Relaxed structures from a DFT study of Cu(acac)2 adsorbed on Al-terminated θ-CuAl2(001) precovered with 1.1 acac per nm²

They can include metastable forms and reference structures, such as a clean host or a free molecule. Learned potentials proposed many of the starting structures, and made any amorphous part.

A slab (Al80C20Cu31H28O8), relaxed in rev-vdW-DF2 with the first 60 atoms held:
167
Lattice="13.5152 0 0 0 13.5152 0 0 0 25" pbc="T T F"
Al 2.275 0.068 6
Al 5.474 0.428 6
Al 13.447 2.275 6
Al 3.131 2.635 6
Al 7.681 2.771 6
Al 10.88 3.131 6
Al 5.338 4.978 6
Al 8.537 5.338 6
Al 13.087 5.474 6
Al 2.771 5.834 6
Al 10.744 7.681 6
Al 0.428 8.041 6
Al 4.978 8.177 6
Al 8.177 8.537 6
Al 2.635 10.384 6
Al 5.834 10.744 6
Al 10.384 10.88 6
Al 0.068 11.24 6
Al 8.041 13.087 6
Al 11.24 13.447 6
Cu 0 0 7.218
Cu 9.461 1.352 7.218
Cu 5.406 2.703 7.218
Cu 1.352 4.055 7.218
Cu 10.812 5.406 7.218
Cu 6.758 6.758 7.218
Cu 2.703 8.109 7.218
Cu 12.164 9.461 7.218
Cu 8.109 10.812 7.218
Cu 4.055 12.164 7.218
Al 3.987 0.924 8.435
Al 7.186 1.284 8.435
Al 11.736 1.419 8.435
Al 1.419 1.779 8.435
Al 9.393 3.627 8.435
Al 12.591 3.987 8.435
Al 3.627 4.122 8.435
Al 6.826 4.482 8.435
Al 1.284 6.33 8.435
Al 4.482 6.69 8.435
Al 9.033 6.826 8.435
Al 12.232 7.186 8.435
Al 6.69 9.033 8.435
Al 9.889 9.393 8.435
Al 0.924 9.529 8.435
Al 4.122 9.889 8.435
Al 12.096 11.736 8.435
Al 1.779 12.096 8.435
Al 6.33 12.232 8.435
Al 9.529 12.591 8.435
Cu 0 0 9.653
Cu 9.461 1.352 9.653
Cu 5.406 2.703 9.653
Cu 1.352 4.055 9.653
Cu 10.812 5.406 9.653
Cu 6.758 6.758 9.653
Cu 2.703 8.109 9.653
Cu 12.164 9.461 9.653
Cu 8.109 10.812 9.653
Cu 4.055 12.164 9.653
Al 2.561 10.415 10.744
Al 7.957 13.133 10.719
Al 11.206 13.35 10.741
Al 5.442 0.474 10.818
Al 3.126 2.635 10.821
Al 7.702 2.829 10.781
Al 2.82 5.825 10.766
Al 10.738 7.687 10.816
Al 0.431 7.994 10.779
Al 8.202 8.541 10.765
Al 5.838 10.692 10.829
Al 2.282 0.067 10.923
Al 13.423 2.291 10.853
Al 10.84 3.175 10.895
Al 5.391 5.022 10.931
Al 8.559 5.338 10.88
Al 13.068 5.43 10.884
Al 5.007 8.11 10.924
Al 10.368 10.799 10.916
Al 0.015 11.244 10.858
Cu 9.458 1.394 12.083
Cu 5.428 2.818 12.129
Cu 6.83 6.78 12.079
Cu 2.789 8.106 12.091
Cu 12.161 9.449 12.11
Cu 8.094 10.808 12.148
Cu 4.093 12.171 12.149
Cu 1.276 4.031 12.151
Cu 10.834 5.399 12.156
Cu 0.024 13.487 12.162
Al 11.743 1.482 12.949
Al 9.511 12.645 12.898
Al 3.566 4.292 13.034
Al 1.036 9.578 13.005
Al 4.21 9.889 12.98
Al 6.425 12.474 13.014
Al 4.033 1.026 13.092
Al 1.389 6.382 13.075
Al 9.148 6.993 13.073
Al 12.358 7.2 13.059
Al 7.223 1.479 13.162
Al 1.521 1.828 13.246
Al 6.91 4.533 13.322
Al 7.008 8.916 13.257
Al 9.415 3.625 13.418
Al 1.921 12.067 13.377
Al 12.722 4.31 13.512
Al 9.943 9.529 13.468
Al 12.419 11.485 13.481
Al 4.716 6.608 13.563
O 10.72 12.114 14.128
O 11.917 2.779 14.255
O 5.46 9.306 14.255
Cu 13.309 0.069 14.527
O 6.064 5.459 14.758
C 10.653 3.094 15.034
C 5.018 8.034 15.014
C 10.549 10.861 14.972
H 10.012 0.995 15.095
O 1.054 1.811 15.054
O 12.859 5.19 15.075
O 2.098 12.689 15.093
H 3.026 8.872 15.351
C 11.969 10.59 15.443
H 12.212 9.529 15.578
H 4.562 11.944 15.61
C 6.635 6.282 15.681
H 8.569 11.428 15.681
C 10.243 1.828 15.776
H 8.608 5.465 15.847
C 6.188 7.559 15.798
C 3.876 8.456 15.921
C 10.917 4.171 16.021
C 11.916 5.088 16.038
C 2.882 13.206 15.996
C 9.567 11.184 16.085
C 1.71 1.898 16.189
C 12.759 11.466 16.243
O 12.707 12.753 16.218
H 9.335 2.031 16.365
H 1.639 4.02 16.366
H 11.04 1.496 16.465
C 7.741 5.695 16.49
H 3.502 7.578 16.471
H 1.076 10.364 16.453
C 3.997 12.331 16.477
C 2.641 0.94 16.592
H 6.612 8.198 16.584
H 11.985 7.13 16.684
H 4.207 9.209 16.661
H 9.458 10.305 16.74
H 9.921 12.035 16.693
H 10.222 4.187 16.863
H 7.422 4.745 16.949
C 1.428 3.129 16.983
H 3.575 11.451 16.993
C 12.069 6.117 17.118
C 0.321 10.84 17.104
H 0.349 3.173 17.211
H 4.68 12.856 17.155
H 8.068 6.388 17.276
H 3.241 1.178 17.471
H 13.071 6.051 17.574
H 0.812 11.614 17.706
H 13.423 10.056 17.755
H 2.006 3.169 17.914
H 11.31 6.004 17.903

A slab (Al80C20Cu31H28O8), relaxed in rev-vdW-DF2 with the first 60 atoms held:
167
Lattice="13.5152 0 0 0 13.5152 0 0 0 25" pbc="T T F"
Al 2.275 0.068 6
Al 5.474 0.428 6
Al 13.447 2.275 6
Al 3.131 2.635 6
Al 7.681 2.771 6
Al 10.88 3.131 6
Al 5.338 4.978 6
Al 8.537 5.338 6
Al 13.087 5.474 6
Al 2.771 5.834 6
Al 10.744 7.681 6
Al 0.428 8.041 6
Al 4.978 8.177 6
Al 8.177 8.537 6
Al 2.635 10.384 6
Al 5.834 10.744 6
Al 10.384 10.88 6
Al 0.068 11.24 6
Al 8.041 13.087 6
Al 11.24 13.447 6
Cu 0 0 7.218
Cu 9.461 1.352 7.218
Cu 5.406 2.703 7.218
Cu 1.352 4.055 7.218
Cu 10.812 5.406 7.218
Cu 6.758 6.758 7.218
Cu 2.703 8.109 7.218
Cu 12.164 9.461 7.218
Cu 8.109 10.812 7.218
Cu 4.055 12.164 7.218
Al 3.987 0.924 8.435
Al 7.186 1.284 8.435
Al 11.736 1.419 8.435
Al 1.419 1.779 8.435
Al 9.393 3.627 8.435
Al 12.591 3.987 8.435
Al 3.627 4.122 8.435
Al 6.826 4.482 8.435
Al 1.284 6.33 8.435
Al 4.482 6.69 8.435
Al 9.033 6.826 8.435
Al 12.232 7.186 8.435
Al 6.69 9.033 8.435
Al 9.889 9.393 8.435
Al 0.924 9.529 8.435
Al 4.122 9.889 8.435
Al 12.096 11.736 8.435
Al 1.779 12.096 8.435
Al 6.33 12.232 8.435
Al 9.529 12.591 8.435
Cu 0 0 9.653
Cu 9.461 1.352 9.653
Cu 5.406 2.703 9.653
Cu 1.352 4.055 9.653
Cu 10.812 5.406 9.653
Cu 6.758 6.758 9.653
Cu 2.703 8.109 9.653
Cu 12.164 9.461 9.653
Cu 8.109 10.812 9.653
Cu 4.055 12.164 9.653
Al 10.408 10.955 10.729
Al 2.279 0.084 10.777
Al 5.524 0.418 10.793
Al 3.113 2.625 10.817
Al 7.713 2.763 10.82
Al 10.913 3.124 10.802
Al 5.318 5.013 10.825
Al 8.545 5.308 10.765
Al 2.768 5.843 10.774
Al 10.636 7.707 10.772
Al 0.451 7.986 10.795
Al 5.838 10.695 10.756
Al 13.449 2.31 10.931
Al 13.091 5.41 10.88
Al 4.982 8.146 10.905
Al 8.119 8.565 10.926
Al 2.6 10.402 10.884
Al 0.034 11.262 10.917
Al 8.111 13.064 10.908
Al 11.25 13.484 10.963
Cu 13.502 0.044 12.148
Cu 9.464 1.328 12.15
Cu 5.425 2.738 12.119
Cu 1.368 4.061 12.095
Cu 10.849 5.439 12.124
Cu 6.771 6.749 12.091
Cu 12.148 9.403 12.077
Cu 8.129 10.82 12.129
Cu 4.072 12.193 12.069
Cu 2.738 8.134 12.207
Al 12.397 7.16 12.905
Al 3.906 1.04 13.011
Al 3.713 4.303 13.003
Al 7.018 4.431 13.024
Al 0.931 9.621 13.038
Al 4.376 9.921 12.999
Al 7.117 1.197 13.061
Al 8.997 6.684 13.127
Al 9.939 9.511 13.08
Al 6.31 12.194 13.09
Al 9.54 3.602 13.175
Al 11.638 1.557 13.346
Al 1.694 6.198 13.322
Al 12.02 11.556 13.306
Al 2.053 12.602 13.349
Al 9.567 12.571 13.348
Al 1.349 1.928 13.439
Al 12.636 4.067 13.443
Al 4.604 6.809 13.414
Al 6.801 9.004 13.429
O 0.095 6.622 14.203
O 9.348 8.152 14.237
Cu 13.489 13.508 14.531
O 12.999 11.408 14.815
C 0.689 10.617 14.868
O 0.933 2.735 15.008
C 13.173 5.358 14.995
O 5.345 7.268 15.01
C 8.025 8.463 14.996
O 11.484 0.822 15.082
C 1.933 11.512 15.127
O 9.011 12.838 15.075
H 2.822 10.863 15.21
H 11.209 6.253 15.365
H 8.75 10.452 15.556
C 1.436 3.72 15.749
C 6.356 6.694 15.684
C 7.624 7.191 15.658
H 5.556 4.707 15.797
C 0.88 4.966 15.752
H 13.162 8.95 15.8
H 3.447 3.006 15.916
C 12.068 5.843 15.923
C 8.392 9.52 16.024
C 0.511 9.603 15.999
H 1.404 8.966 16.109
H 6.76 0.013 16.242
C 1.903 12.497 16.195
C 8.881 13.449 16.198
C 11.088 1.146 16.286
H 8.369 6.707 16.306
O 1.021 13.404 16.252
H 12.349 2.84 16.547
H 11.694 5.004 16.529
C 5.984 5.471 16.47
H 1.29 5.705 16.457
C 2.63 3.349 16.576
H 12.439 6.624 16.612
H 7.495 9.761 16.617
H 9.172 9.15 16.716
H 3.98 12.416 16.726
C 9.84 0.779 16.787
C 7.581 13.201 16.907
H 6.849 5.042 16.993
H 0.326 10.132 16.953
C 12.044 1.942 17.11
H 7.442 12.121 17.067
H 2.374 2.499 17.229
H 2.988 4.19 17.184
H 5.201 5.72 17.204
C 3.001 12.502 17.225
H 12.968 1.36 17.264
H 9.595 1.153 17.781
H 2.968 13.418 17.828
H 7.511 0.214 17.865
H 2.902 11.623 17.882
H 11.619 2.23 18.079

A slab (Al80C20Cu31H28O8), relaxed in rev-vdW-DF2 with the first 60 atoms held:
167
Lattice="13.5152 0 0 0 13.5152 0 0 0 25" pbc="T T F"
Al 2.275 0.068 6
Al 5.474 0.428 6
Al 13.447 2.275 6
Al 3.131 2.635 6
Al 7.681 2.771 6
Al 10.88 3.131 6
Al 5.338 4.978 6
Al 8.537 5.338 6
Al 13.087 5.474 6
Al 2.771 5.834 6
Al 10.744 7.681 6
Al 0.428 8.041 6
Al 4.978 8.177 6
Al 8.177 8.537 6
Al 2.635 10.384 6
Al 5.834 10.744 6
Al 10.384 10.88 6
Al 0.068 11.24 6
Al 8.041 13.087 6
Al 11.24 13.447 6
Cu 0 0 7.218
Cu 9.461 1.352 7.218
Cu 5.406 2.703 7.218
Cu 1.352 4.055 7.218
Cu 10.812 5.406 7.218
Cu 6.758 6.758 7.218
Cu 2.703 8.109 7.218
Cu 12.164 9.461 7.218
Cu 8.109 10.812 7.218
Cu 4.055 12.164 7.218
Al 3.987 0.924 8.435
Al 7.186 1.284 8.435
Al 11.736 1.419 8.435
Al 1.419 1.779 8.435
Al 9.393 3.627 8.435
Al 12.591 3.987 8.435
Al 3.627 4.122 8.435
Al 6.826 4.482 8.435
Al 1.284 6.33 8.435
Al 4.482 6.69 8.435
Al 9.033 6.826 8.435
Al 12.232 7.186 8.435
Al 6.69 9.033 8.435
Al 9.889 9.393 8.435
Al 0.924 9.529 8.435
Al 4.122 9.889 8.435
Al 12.096 11.736 8.435
Al 1.779 12.096 8.435
Al 6.33 12.232 8.435
Al 9.529 12.591 8.435
Cu 0 0 9.653
Cu 9.461 1.352 9.653
Cu 5.406 2.703 9.653
Cu 1.352 4.055 9.653
Cu 10.812 5.406 9.653
Cu 6.758 6.758 9.653
Cu 2.703 8.109 9.653
Cu 12.164 9.461 9.653
Cu 8.109 10.812 9.653
Cu 4.055 12.164 9.653
Al 7.967 13.131 10.726
Al 11.212 13.356 10.743
Al 5.453 0.448 10.801
Al 3.128 2.653 10.839
Al 7.711 2.856 10.782
Al 2.802 5.818 10.843
Al 0.434 7.979 10.751
Al 5.002 8.144 10.82
Al 8.207 8.521 10.805
Al 2.566 10.413 10.771
Al 5.846 10.715 10.816
Al 2.27 0.08 10.923
Al 13.429 2.292 10.859
Al 10.847 3.185 10.894
Al 5.351 5.001 10.919
Al 8.565 5.378 10.911
Al 13.082 5.419 10.886
Al 10.747 7.682 10.857
Al 10.382 10.798 10.914
Al 0.016 11.245 10.853
Cu 5.418 2.724 12.021
Cu 9.467 1.397 12.076
Cu 2.772 8.119 12.075
Cu 12.162 9.434 12.107
Cu 8.126 10.832 12.124
Cu 4.066 12.204 12.134
Cu 1.341 4.021 12.158
Cu 10.854 5.421 12.175
Cu 6.759 6.736 12.18
Cu 0.02 13.5 12.169
Al 9.53 12.657 12.899
Al 11.74 1.502 12.961
Al 12.539 7.176 13.026
Al 0.999 9.554 13.002
Al 4.224 9.962 13
Al 6.401 12.415 13.035
Al 4.022 1.028 13.085
Al 7.213 1.405 13.104
Al 9.12 6.983 13.133
Al 6.803 4.415 13.246
Al 1.569 6.281 13.248
Al 6.853 9.046 13.159
Al 1.52 1.839 13.289
Al 3.719 4.196 13.321
Al 9.365 3.654 13.397
Al 1.89 12.056 13.363
Al 12.776 4.318 13.529
Al 4.729 7.398 13.513
Al 9.926 9.514 13.455
Al 12.42 11.466 13.483
O 10.728 12.103 14.129
O 11.89 2.819 14.25
O 2.913 5.556 14.404
Cu 13.286 0.053 14.53
O 5.293 4.305 14.471
C 10.622 3.154 14.999
C 10.53 10.85 14.962
H 10.001 1.055 15.149
O 1.041 1.778 15.094
O 12.934 5.141 15.123
O 2.109 12.671 15.071
C 3.785 6.552 15.158
H 2.219 8.089 15.226
C 11.938 10.557 15.449
H 12.164 9.494 15.583
H 4.607 11.994 15.648
H 8.551 11.439 15.652
C 10.228 1.917 15.797
C 5.352 4.738 15.789
C 10.839 4.302 15.916
C 2.854 7.497 15.904
C 11.885 5.164 15.979
C 2.856 13.146 16.022
C 4.642 5.824 16.125
C 9.541 11.18 16.066
C 1.688 1.841 16.238
C 12.749 11.42 16.236
O 12.723 12.71 16.215
H 7.248 3.866 16.273
H 9.322 2.132 16.387
H 1.169 10.519 16.403
H 11.034 1.622 16.492
H 1.692 3.96 16.459
H 11.99 7.248 16.468
H 3.451 8.207 16.498
C 3.957 12.253 16.503
C 2.605 0.868 16.64
H 2.195 6.932 16.589
H 5.851 2.864 16.702
C 6.217 3.904 16.67
H 10.042 4.437 16.652
H 9.414 10.301 16.717
H 9.902 12.025 16.68
H 3.532 11.304 16.872
C 1.413 3.065 17.044
C 11.978 6.271 16.985
C 0.326 10.78 17.068
H 0.327 3.149 17.223
H 4.677 6.179 17.158
H 4.562 12.716 17.292
H 3.178 1.082 17.544
H 12.924 6.198 17.547
H 13.503 9.857 17.559
H 6.247 4.307 17.691
H 11.138 6.257 17.692
H 0.689 11.501 17.812
H 1.949 3.064 18.001

A slab (Al80C20Cu31H28O8), relaxed in rev-vdW-DF2 with the first 60 atoms held:
167
Lattice="13.5152 0 0 0 13.5152 0 0 0 25" pbc="T T F"
Al 2.275 0.068 6
Al 5.474 0.428 6
Al 13.447 2.275 6
Al 3.131 2.635 6
Al 7.681 2.771 6
Al 10.88 3.131 6
Al 5.338 4.978 6
Al 8.537 5.338 6
Al 13.087 5.474 6
Al 2.771 5.834 6
Al 10.744 7.681 6
Al 0.428 8.041 6
Al 4.978 8.177 6
Al 8.177 8.537 6
Al 2.635 10.384 6
Al 5.834 10.744 6
Al 10.384 10.88 6
Al 0.068 11.24 6
Al 8.041 13.087 6
Al 11.24 13.447 6
Cu 0 0 7.218
Cu 9.461 1.352 7.218
Cu 5.406 2.703 7.218
Cu 1.352 4.055 7.218
Cu 10.812 5.406 7.218
Cu 6.758 6.758 7.218
Cu 2.703 8.109 7.218
Cu 12.164 9.461 7.218
Cu 8.109 10.812 7.218
Cu 4.055 12.164 7.218
Al 3.987 0.924 8.435
Al 7.186 1.284 8.435
Al 11.736 1.419 8.435
Al 1.419 1.779 8.435
Al 9.393 3.627 8.435
Al 12.591 3.987 8.435
Al 3.627 4.122 8.435
Al 6.826 4.482 8.435
Al 1.284 6.33 8.435
Al 4.482 6.69 8.435
Al 9.033 6.826 8.435
Al 12.232 7.186 8.435
Al 6.69 9.033 8.435
Al 9.889 9.393 8.435
Al 0.924 9.529 8.435
Al 4.122 9.889 8.435
Al 12.096 11.736 8.435
Al 1.779 12.096 8.435
Al 6.33 12.232 8.435
Al 9.529 12.591 8.435
Cu 0 0 9.653
Cu 9.461 1.352 9.653
Cu 5.406 2.703 9.653
Cu 1.352 4.055 9.653
Cu 10.812 5.406 9.653
Cu 6.758 6.758 9.653
Cu 2.703 8.109 9.653
Cu 12.164 9.461 9.653
Cu 8.109 10.812 9.653
Cu 4.055 12.164 9.653
Al 2.56 10.415 10.745
Al 7.957 13.132 10.719
Al 11.206 13.349 10.74
Al 5.442 0.474 10.819
Al 3.125 2.635 10.82
Al 7.701 2.828 10.782
Al 2.819 5.824 10.767
Al 10.737 7.686 10.817
Al 0.43 7.992 10.779
Al 8.201 8.541 10.765
Al 5.838 10.691 10.829
Al 2.282 0.067 10.923
Al 13.423 2.29 10.854
Al 10.84 3.174 10.895
Al 5.39 5.022 10.931
Al 8.558 5.338 10.88
Al 13.067 5.428 10.885
Al 5.006 8.11 10.924
Al 10.367 10.798 10.916
Al 0.013 11.243 10.858
Cu 9.457 1.392 12.083
Cu 5.427 2.819 12.129
Cu 6.828 6.78 12.08
Cu 2.788 8.106 12.091
Cu 12.159 9.446 12.111
Cu 8.092 10.809 12.147
Cu 4.093 12.171 12.148
Cu 1.273 4.029 12.154
Cu 10.832 5.398 12.156
Cu 0.023 13.487 12.162
Al 11.742 1.482 12.949
Al 9.513 12.643 12.897
Al 3.563 4.29 13.034
Al 1.034 9.576 13.007
Al 4.209 9.89 12.979
Al 6.424 12.475 13.014
Al 4.03 1.028 13.091
Al 1.39 6.38 13.076
Al 9.146 6.99 13.074
Al 12.359 7.197 13.059
Al 7.221 1.479 13.162
Al 1.517 1.825 13.254
Al 6.907 4.534 13.323
Al 7.005 8.917 13.256
Al 9.411 3.622 13.417
Al 1.92 12.067 13.374
Al 12.719 4.31 13.514
Al 9.938 9.527 13.466
Al 12.417 11.476 13.485
Al 4.713 6.608 13.564
O 10.72 12.11 14.13
O 11.914 2.779 14.255
O 5.457 9.307 14.255
Cu 13.302 0.055 14.526
O 6.059 5.46 14.759
C 10.648 3.091 15.032
C 5.014 8.035 15.014
C 10.54 10.856 14.971
H 10.014 0.99 15.092
O 1.041 1.797 15.058
O 12.845 5.194 15.077
O 2.11 12.686 15.088
H 3.021 8.873 15.348
C 11.954 10.576 15.452
H 12.186 9.513 15.589
H 4.577 11.962 15.612
C 6.629 6.282 15.684
H 8.56 11.431 15.671
C 10.242 1.823 15.774
C 6.182 7.559 15.8
H 8.598 5.458 15.853
C 3.87 8.458 15.919
C 10.904 4.171 16.017
C 11.897 5.093 16.035
C 2.884 13.205 15.998
C 9.555 11.182 16.08
C 1.678 1.877 16.205
C 12.756 11.444 16.245
O 12.721 12.734 16.216
H 9.331 2.022 16.362
H 1.556 3.994 16.429
H 1.184 10.569 16.445
H 11.039 1.493 16.464
C 7.731 5.693 16.495
H 3.496 7.58 16.47
C 4.007 12.34 16.479
C 2.621 0.93 16.605
H 6.605 8.198 16.587
H 11.947 7.14 16.667
H 4.201 9.211 16.659
H 9.439 10.303 16.734
H 9.91 12.031 16.691
H 10.204 4.186 16.855
C 1.352 3.083 17.019
H 7.408 4.746 16.957
H 3.594 11.456 16.993
C 12.036 6.13 17.108
C 0.325 10.816 17.095
H 0.268 3.098 17.225
H 4.683 12.871 17.159
H 8.061 6.388 17.279
H 3.207 1.166 17.494
H 13.036 6.074 17.571
H 13.506 9.887 17.577
H 0.666 11.54 17.846
H 11.274 6.017 17.89
H 1.909 3.114 17.963

A slab (Al80C20Cu31H28O8), relaxed in rev-vdW-DF2 with the first 60 atoms held:
167
Lattice="13.5152 0 0 0 13.5152 0 0 0 25" pbc="T T F"
Al 2.275 0.068 6
Al 5.474 0.428 6
Al 13.447 2.275 6
Al 3.131 2.635 6
Al 7.681 2.771 6
Al 10.88 3.131 6
Al 5.338 4.978 6
Al 8.537 5.338 6
Al 13.087 5.474 6
Al 2.771 5.834 6
Al 10.744 7.681 6
Al 0.428 8.041 6
Al 4.978 8.177 6
Al 8.177 8.537 6
Al 2.635 10.384 6
Al 5.834 10.744 6
Al 10.384 10.88 6
Al 0.068 11.24 6
Al 8.041 13.087 6
Al 11.24 13.447 6
Cu 0 0 7.218
Cu 9.461 1.352 7.218
Cu 5.406 2.703 7.218
Cu 1.352 4.055 7.218
Cu 10.812 5.406 7.218
Cu 6.758 6.758 7.218
Cu 2.703 8.109 7.218
Cu 12.164 9.461 7.218
Cu 8.109 10.812 7.218
Cu 4.055 12.164 7.218
Al 3.987 0.924 8.435
Al 7.186 1.284 8.435
Al 11.736 1.419 8.435
Al 1.419 1.779 8.435
Al 9.393 3.627 8.435
Al 12.591 3.987 8.435
Al 3.627 4.122 8.435
Al 6.826 4.482 8.435
Al 1.284 6.33 8.435
Al 4.482 6.69 8.435
Al 9.033 6.826 8.435
Al 12.232 7.186 8.435
Al 6.69 9.033 8.435
Al 9.889 9.393 8.435
Al 0.924 9.529 8.435
Al 4.122 9.889 8.435
Al 12.096 11.736 8.435
Al 1.779 12.096 8.435
Al 6.33 12.232 8.435
Al 9.529 12.591 8.435
Cu 0 0 9.653
Cu 9.461 1.352 9.653
Cu 5.406 2.703 9.653
Cu 1.352 4.055 9.653
Cu 10.812 5.406 9.653
Cu 6.758 6.758 9.653
Cu 2.703 8.109 9.653
Cu 12.164 9.461 9.653
Cu 8.109 10.812 9.653
Cu 4.055 12.164 9.653
Al 2.555 10.424 10.707
Al 7.986 13.099 10.707
Al 5.479 0.458 10.8
Al 3.143 2.63 10.818
Al 5.308 5.007 10.752
Al 8.519 5.316 10.837
Al 13.085 5.521 10.77
Al 2.791 5.861 10.826
Al 10.716 7.717 10.768
Al 0.398 8.068 10.837
Al 5.812 10.688 10.834
Al 2.288 0.08 10.902
Al 13.467 2.287 10.851
Al 7.697 2.772 10.894
Al 10.886 3.121 10.871
Al 4.968 8.146 10.913
Al 8.156 8.556 10.884
Al 10.351 10.877 10.928
Al 0.02 11.287 10.881
Al 11.215 13.435 10.892
Cu 0.031 0.017 12.144
Cu 9.442 1.378 12.092
Cu 5.458 2.755 12.091
Cu 1.413 4.098 12.103
Cu 10.768 5.392 12.138
Cu 6.761 6.791 12.128
Cu 2.687 8.095 12.098
Cu 8.056 10.771 12.144
Cu 4.091 12.185 12.125
Cu 12.158 9.557 12.157
Al 12.691 4.097 13.042
Al 3.719 4.294 13.034
Al 9.149 7.033 13.035
Al 1.026 9.707 12.992
Al 4.056 9.919 12.997
Al 6.399 12.456 12.988
Al 3.992 1.029 13.054
Al 6.818 4.568 13.053
Al 1.103 6.408 13.052
Al 9.242 12.722 13.091
Al 12.083 7.28 13.164
Al 11.684 1.635 13.274
Al 1.482 1.937 13.285
Al 7.199 1.418 13.386
Al 9.618 3.584 13.358
Al 4.499 6.778 13.382
Al 6.881 8.989 13.404
Al 12.132 11.774 13.355
Al 1.948 12.145 13.376
Al 9.997 9.526 13.452
O 8.05 3.908 14.325
O 5.244 9.315 14.307
O 10.473 12.091 14.286
Cu 13.397 0.284 14.509
O 10.534 2.633 14.7
O 7.754 8.349 14.859
C 7.535 2.647 15.034
C 4.766 8.04 15.014
O 12.959 11.785 14.989
C 10.138 10.833 15.08
O 2.063 12.789 15.109
O 1.134 1.952 15.157
H 5.522 3.488 15.229
H 2.73 8.829 15.19
H 8.002 11.313 15.21
H 4.538 11.91 15.463
C 9.908 2.019 15.765
C 7.152 7.625 15.835
C 3.529 8.402 15.819
C 8.568 2.049 15.915
C 6.329 3.072 15.857
C 5.809 7.486 15.914
C 8.867 11.127 15.867
C 2.949 13.258 15.946
C 11.238 10.541 16.04
C 12.499 11.021 16.028
H 11.414 0.543 16.156
C 1.928 2.019 16.209
H 8.759 6.258 16.219
H 2.171 4.134 16.282
H 3.118 7.495 16.29
H 5.91 2.195 16.375
C 4.036 12.317 16.359
C 2.83 1.011 16.544
H 8.613 10.264 16.498
H 9.017 12.011 16.514
H 6.611 3.828 16.613
H 3.776 9.123 16.621
H 0.899 10.274 16.639
C 10.857 1.338 16.695
H 5.418 6.87 16.729
H 8.169 1.532 16.792
C 8.119 6.97 16.772
H 10.956 9.885 16.868
H 3.594 11.453 16.885
C 1.867 3.311 16.957
H 4.781 12.794 17.008
H 11.604 2.051 17.084
C 0.015 10.767 17.08
H 8.791 7.718 17.225
H 0.828 3.524 17.258
H 3.521 1.225 17.361
H 10.331 0.871 17.537
H 0.365 11.722 17.51
H 7.603 6.424 17.572
H 2.513 3.313 17.843
H 13.134 10.14 17.889
